Relaxed surfaces of CuO12Te2Ni2Sr2Ga (P-1)

Miller indices refer to the conventional cell with roughly a = 5.2 Å, b = 5.2 Å, c = 22.6 Å, alpha = 96.7°, beta = 83.3°, gamma = 120.0°. A slab's termination, or an adsorbate's site, needn't be the most stable one. Unless it was free, the lattice is the bulk crystal's, which may come from another functional.

A (001) slab (4 Cu, 4 Ga, 8 Ni, 48 O, 8 Sr and 8 Te atoms), relaxed in r2SCAN+U:
80
Lattice="5.269 0 0 -0.0259 9.1102 0 0 0 36.3755" pbc="T T F"
Sr 2.553 4.444 7.942
Sr 5.148 8.965 8.101
O 4.035 1.825 8.523
O 1.453 2.494 8.549
O 4.79 4.432 8.543
O 1.377 6.355 8.524
O 4.038 6.968 8.505
O 2.166 9.012 8.501
Te 2.552 1.39 9.702
Ga 5.179 2.905 9.744
Te 5.164 5.932 9.713
Ga 2.53 7.453 9.721
O 0.897 1.429 10.698
O 3.446 2.744 10.747
O 0.649 4.492 10.744
O 3.527 6.034 10.732
O 0.773 7.35 10.69
O 3.303 9.025 10.686
Sr 2.552 4.415 12.4
Sr 5.14 8.963 12.402
O 1.728 0.167 14.238
O 4.549 1.582 14.236
O 4.353 4.729 14.243
O 1.904 6.139 14.245
O 1.735 3.01 14.294
O 4.358 7.566 14.308
Ni 3.568 0.075 15.331
Te 0.901 1.564 15.294
Ni 3.543 3.124 15.329
Ni 0.923 4.63 15.33
Te 3.523 6.119 15.304
Ni 0.898 7.679 15.338
O 0.101 0.179 16.336
O 2.583 1.589 16.341
O 0.08 3.03 16.343
O 2.724 4.729 16.34
O 5.208 6.145 16.349
O 2.703 7.588 16.353
Cu 2.548 1.562 18.182
Cu 0.066 2.982 18.182
Cu 5.166 6.123 18.185
Cu 2.702 7.548 18.19
O 2.538 1.521 20.021
O 0.034 2.959 20.021
O 2.515 4.377 20.029
O 5.159 6.081 20.023
O 2.658 7.522 20.029
O 5.138 8.935 20.04
Ni 4.341 1.431 21.04
Ni 4.32 4.478 21.035
Ni 1.697 5.986 21.039
Ni 1.671 9.035 21.042
Te 1.715 2.99 21.067
Te 4.338 7.544 21.076
O 0.886 1.545 22.072
O 3.334 2.973 22.128
O 0.886 4.383 22.125
O 3.506 6.094 22.072
O 0.689 7.525 22.136
O 3.508 8.935 22.137
Sr 0.077 0.143 23.982
Sr 2.692 4.691 23.978
O 1.944 0.064 25.679
O 4.427 1.789 25.661
O 1.688 3.085 25.653
O 4.567 4.638 25.67
O 1.815 6.336 25.679
O 4.345 7.662 25.686
Ga 2.689 1.655 26.655
Te 0.051 3.17 26.673
Ga 0.063 6.206 26.665
Te 2.695 7.726 26.689
O 3.077 0.116 27.872
O 1.161 2.096 27.854
O 3.833 2.758 27.855
O 0.435 4.66 27.862
O 3.814 6.666 27.878
O 1.219 7.284 27.877
Sr 0.074 0.113 28.363
Sr 2.691 4.699 28.386

A (001) slab (4 Cu, 4 Ga, 8 Ni, 48 O, 8 Sr and 8 Te atoms), relaxed in r2SCAN+U:
80
Lattice="5.269 0 0 -0.0259 9.1102 0 0 0 36.3755" pbc="T T F"
Sr 2.591 4.444 6.545
Sr 5.13 8.921 7.086
O 4.011 6.89 7.246
O 2.178 9.01 7.238
O 4.05 1.837 7.283
O 1.373 6.257 7.32
O 1.496 2.569 7.364
O 4.739 4.389 7.364
Te 2.573 1.386 8.453
Ga 5.19 2.889 8.546
Te 5.136 5.893 8.5
Ga 2.516 7.419 8.464
O 0.901 1.366 9.428
O 0.733 7.381 9.397
O 3.343 8.993 9.394
O 3.512 6.052 9.53
O 3.474 2.668 9.568
O 0.596 4.478 9.581
Sr 2.565 4.386 11.172
Sr 5.116 8.955 11.178
O 1.719 0.161 13.009
O 4.54 1.572 13.015
O 4.344 4.715 13.023
O 1.896 6.125 13.013
O 1.726 3 13.078
O 4.345 7.555 13.081
Ni 3.557 0.064 14.111
Te 0.892 1.552 14.074
Ni 3.533 3.11 14.114
Ni 0.91 4.62 14.108
Te 3.511 6.107 14.08
Ni 0.886 7.665 14.108
O 0.092 0.163 15.111
O 2.572 1.576 15.124
O 0.07 3.018 15.124
O 2.71 4.718 15.116
O 5.193 6.135 15.126
O 2.689 7.576 15.125
Cu 2.539 1.565 16.964
Cu 0.077 2.984 16.963
Cu 5.159 6.125 16.964
Cu 2.699 7.546 16.964
O 2.548 1.534 18.803
O 0.044 2.974 18.802
O 2.526 4.391 18.811
O 5.167 6.092 18.803
O 2.666 7.534 18.803
O 5.146 8.948 18.818
Ni 4.35 1.445 19.822
Te 1.725 3.003 19.849
Ni 4.327 4.49 19.82
Ni 1.704 5.999 19.813
Ni 1.681 9.046 19.818
Te 4.346 7.558 19.854
O 0.892 1.555 20.847
O 3.512 6.109 20.849
O 3.341 2.985 20.914
O 0.892 4.395 20.904
O 0.699 7.536 20.912
O 3.519 8.948 20.919
Sr 0.124 0.15 22.751
Sr 2.669 4.724 22.756
O 4.642 4.633 24.339
O 1.718 3.052 24.391
O 1.761 6.444 24.356
O 1.89 0.115 24.539
O 4.497 1.728 24.526
O 4.335 7.743 24.502
Te 0.096 3.216 25.422
Ga 0.046 6.218 25.379
Ga 2.716 1.69 25.462
Te 2.663 7.721 25.476
O 3.856 2.859 26.601
O 0.499 4.717 26.558
O 3.739 6.536 26.564
O 1.187 7.267 26.646
O 3.058 0.098 26.692
O 1.218 2.216 26.678
Sr 0.106 0.184 26.846
Sr 2.641 4.667 27.393

A (001) slab with CO added as an adsorbate (1 C, 4 Cu, 4 Ga, 8 Ni, 49 O, 8 Sr and 8 Te atoms), relaxed in r2SCAN+U with the first 20 atoms held:
82
Lattice="5.269 0 0 -0.0259 9.1102 0 0 0 36.3755" pbc="T T F"
Sr 2.591 4.444 6.545
Sr 5.13 8.921 7.086
O 4.011 6.89 7.246
O 2.178 9.01 7.238
O 4.05 1.837 7.283
O 1.373 6.257 7.32
O 1.496 2.569 7.364
O 4.739 4.389 7.364
Te 2.573 1.386 8.453
Ga 5.19 2.889 8.546
Te 5.136 5.893 8.5
Ga 2.516 7.419 8.464
O 0.901 1.366 9.428
O 0.733 7.381 9.397
O 3.343 8.993 9.394
O 3.512 6.052 9.53
O 3.474 2.668 9.568
O 0.596 4.478 9.581
Sr 2.565 4.386 11.172
Sr 5.116 8.955 11.178
O 1.719 0.159 13.009
O 4.539 1.57 13.014
O 4.344 4.715 13.024
O 1.896 6.124 13.016
O 1.725 2.999 13.077
O 4.345 7.553 13.084
Ni 3.557 0.061 14.112
Te 0.891 1.55 14.072
Ni 3.533 3.109 14.113
Ni 0.91 4.618 14.109
Te 3.511 6.105 14.082
Ni 0.887 7.663 14.11
O 0.092 0.162 15.11
O 2.571 1.575 15.122
O 0.069 3.016 15.122
O 2.71 4.715 15.117
O 5.193 6.133 15.13
O 2.689 7.572 15.129
Cu 2.532 1.558 16.961
Cu 0.071 2.976 16.96
Cu 5.155 6.118 16.97
Cu 2.693 7.53 16.97
O 2.533 1.518 18.793
O 0.032 2.961 18.793
O 2.512 4.375 18.805
O 5.157 6.075 18.804
O 2.655 7.511 18.804
O 5.132 8.922 18.81
Ni 4.339 1.424 19.81
Te 1.714 2.987 19.847
Ni 4.314 4.474 19.818
Ni 1.693 5.982 19.825
Ni 1.666 9.027 19.819
Te 4.335 7.54 19.864
O 0.879 1.538 20.834
O 3.499 6.087 20.849
O 3.335 2.962 20.898
O 0.883 4.375 20.905
O 0.685 7.526 20.916
O 3.503 8.937 20.907
Sr 0.066 0.187 22.78
Sr 2.704 4.658 22.785
O 4.314 1.884 24.325
O 1.994 0.036 24.382
O 1.607 3.036 24.377
O 4.602 4.695 24.413
O 4.392 7.642 24.426
O 1.877 6.319 24.475
Ga 2.632 1.666 25.371
Te 5.252 3.168 25.404
Ga 0.12 6.205 25.416
Te 2.756 7.749 25.435
O 0.994 1.94 26.525
O 3.7 2.876 26.537
O 3.147 0.168 26.578
O 0.475 4.613 26.613
O 3.907 6.735 26.667
O 1.305 7.282 26.659
Sr 2.695 4.837 27.264
Sr 0.033 9.093 27.379
C 1.188 2.061 29.079
O 1.681 3.063 29.314

A (001) slab with H2O added as an adsorbate (4 Cu, 4 Ga, 2 H, 8 Ni, 49 O, 8 Sr and 8 Te atoms), relaxed in r2SCAN+U with the first 20 atoms held:
83
Lattice="5.269 0 0 -0.0259 9.1102 0 0 0 36.3755" pbc="T T F"
Sr 2.591 4.444 6.545
Sr 5.13 8.921 7.086
O 4.011 6.89 7.246
O 2.178 9.01 7.238
O 4.05 1.837 7.283
O 1.373 6.257 7.32
O 1.496 2.569 7.364
O 4.739 4.389 7.364
Te 2.573 1.386 8.453
Ga 5.19 2.889 8.546
Te 5.136 5.893 8.5
Ga 2.516 7.419 8.464
O 0.901 1.366 9.428
O 0.733 7.381 9.397
O 3.343 8.993 9.394
O 3.512 6.052 9.53
O 3.474 2.668 9.568
O 0.596 4.478 9.581
Sr 2.565 4.386 11.172
Sr 5.116 8.955 11.178
O 1.719 0.159 13.01
O 4.54 1.571 13.015
O 4.344 4.715 13.023
O 1.897 6.124 13.015
O 1.726 3 13.076
O 4.346 7.554 13.082
Ni 3.559 0.062 14.112
Te 0.893 1.552 14.073
Ni 3.535 3.112 14.113
Ni 0.912 4.619 14.107
Te 3.513 6.107 14.081
Ni 0.888 7.666 14.109
O 0.094 0.164 15.113
O 2.574 1.577 15.121
O 0.072 3.018 15.123
O 2.712 4.718 15.118
O 5.196 6.134 15.125
O 2.691 7.574 15.128
Cu 2.536 1.553 16.959
Cu 0.075 2.982 16.962
Cu 5.166 6.106 16.964
Cu 2.689 7.53 16.967
O 2.538 1.513 18.797
O 0.039 2.957 18.801
O 2.519 4.37 18.814
O 5.166 6.065 18.804
O 2.658 7.504 18.806
O 5.142 8.919 18.806
Ni 4.346 1.417 19.804
Te 1.719 2.979 19.849
Ni 4.323 4.468 19.813
Ni 1.698 5.975 19.827
Te 4.342 7.533 19.85
Ni 1.672 9.021 19.819
O 0.885 1.532 20.845
O 3.51 6.083 20.85
O 3.345 2.953 20.903
O 0.897 4.368 20.92
O 0.686 7.523 20.916
O 3.508 8.929 20.899
Sr 0.019 0.176 22.751
Sr 2.773 4.651 22.751
O 2.045 0.023 24.279
O 4.316 1.953 24.294
O 4.38 7.564 24.344
O 1.666 3.151 24.487
O 1.903 6.242 24.533
O 4.526 4.684 24.565
Ga 2.634 1.635 25.338
Ga 0.123 6.231 25.437
Te 2.776 7.767 25.388
Te 0.004 3.129 25.465
O 3.228 0.177 26.478
O 0.982 1.805 26.467
O 3.727 2.758 26.613
O 1.314 7.35 26.614
O 0.423 4.564 26.724
O 3.947 6.815 26.669
Sr 2.733 4.84 26.841
Sr -0.015 9.043 27.554
H 4.113 2.295 28.058
O 4.427 1.96 28.969
H 5.162 2.55 29.165

A (001) slab with H2O added as an adsorbate (4 Cu, 4 Ga, 2 H, 8 Ni, 49 O, 8 Sr and 8 Te atoms), relaxed in r2SCAN+U with the first 20 atoms held:
83
Lattice="5.269 0 0 -0.0259 9.1102 0 0 0 36.3755" pbc="T T F"
Sr 2.591 4.444 6.545
Sr 5.13 8.921 7.086
O 4.011 6.89 7.246
O 2.178 9.01 7.238
O 4.05 1.837 7.283
O 1.373 6.257 7.32
O 1.496 2.569 7.364
O 4.739 4.389 7.364
Te 2.573 1.386 8.453
Ga 5.19 2.889 8.546
Te 5.136 5.893 8.5
Ga 2.516 7.419 8.464
O 0.901 1.366 9.428
O 0.733 7.381 9.397
O 3.343 8.993 9.394
O 3.512 6.052 9.53
O 3.474 2.668 9.568
O 0.596 4.478 9.581
Sr 2.565 4.386 11.172
Sr 5.116 8.955 11.178
O 1.719 0.159 13.01
O 4.539 1.571 13.015
O 4.344 4.714 13.023
O 1.896 6.123 13.015
O 1.726 2.999 13.078
O 4.345 7.553 13.083
Ni 3.557 0.062 14.113
Te 0.891 1.55 14.074
Ni 3.533 3.109 14.113
Ni 0.91 4.618 14.108
Te 3.512 6.105 14.081
Ni 0.887 7.663 14.109
O 0.092 0.161 15.111
O 2.571 1.574 15.124
O 0.07 3.016 15.124
O 2.711 4.716 15.117
O 5.194 6.132 15.128
O 2.689 7.573 15.127
Cu 2.53 1.559 16.962
Cu 0.075 2.983 16.962
Cu 5.161 6.114 16.967
Cu 2.69 7.531 16.967
O 2.534 1.523 18.799
O 0.036 2.967 18.8
O 2.515 4.38 18.819
O 5.163 6.074 18.807
O 2.655 7.512 18.805
O 5.138 8.928 18.809
Ni 4.342 1.428 19.804
Ni 4.32 4.477 19.815
Ni 1.694 5.986 19.83
Ni 1.669 9.03 19.819
Te 1.715 2.989 19.852
Te 4.338 7.543 19.851
O 0.879 1.541 20.845
O 3.339 2.961 20.907
O 0.891 4.375 20.924
O 3.505 6.092 20.851
O 0.681 7.532 20.919
O 3.502 8.938 20.899
Sr 0.006 0.187 22.749
Sr 2.772 4.661 22.755
O 2.05 0.055 24.257
O 4.335 1.957 24.299
O 4.337 7.544 24.313
O 1.662 3.184 24.515
O 1.858 6.24 24.536
O 4.493 4.679 24.587
Ga 2.649 1.671 25.315
Ga 0.08 6.243 25.446
Te 2.739 7.767 25.351
Te -0.006 3.136 25.5
O 3.26 0.184 26.431
O 1.015 1.827 26.495
O 3.749 2.727 26.64
O 1.235 7.476 26.553
O 0.413 4.604 26.728
O 3.87 6.814 26.655
Sr 2.729 4.797 26.827
Sr 0.003 0.008 27.641
H 2.681 0.366 27.821
O 2.435 0.558 28.798
H 2.428 1.522 28.788
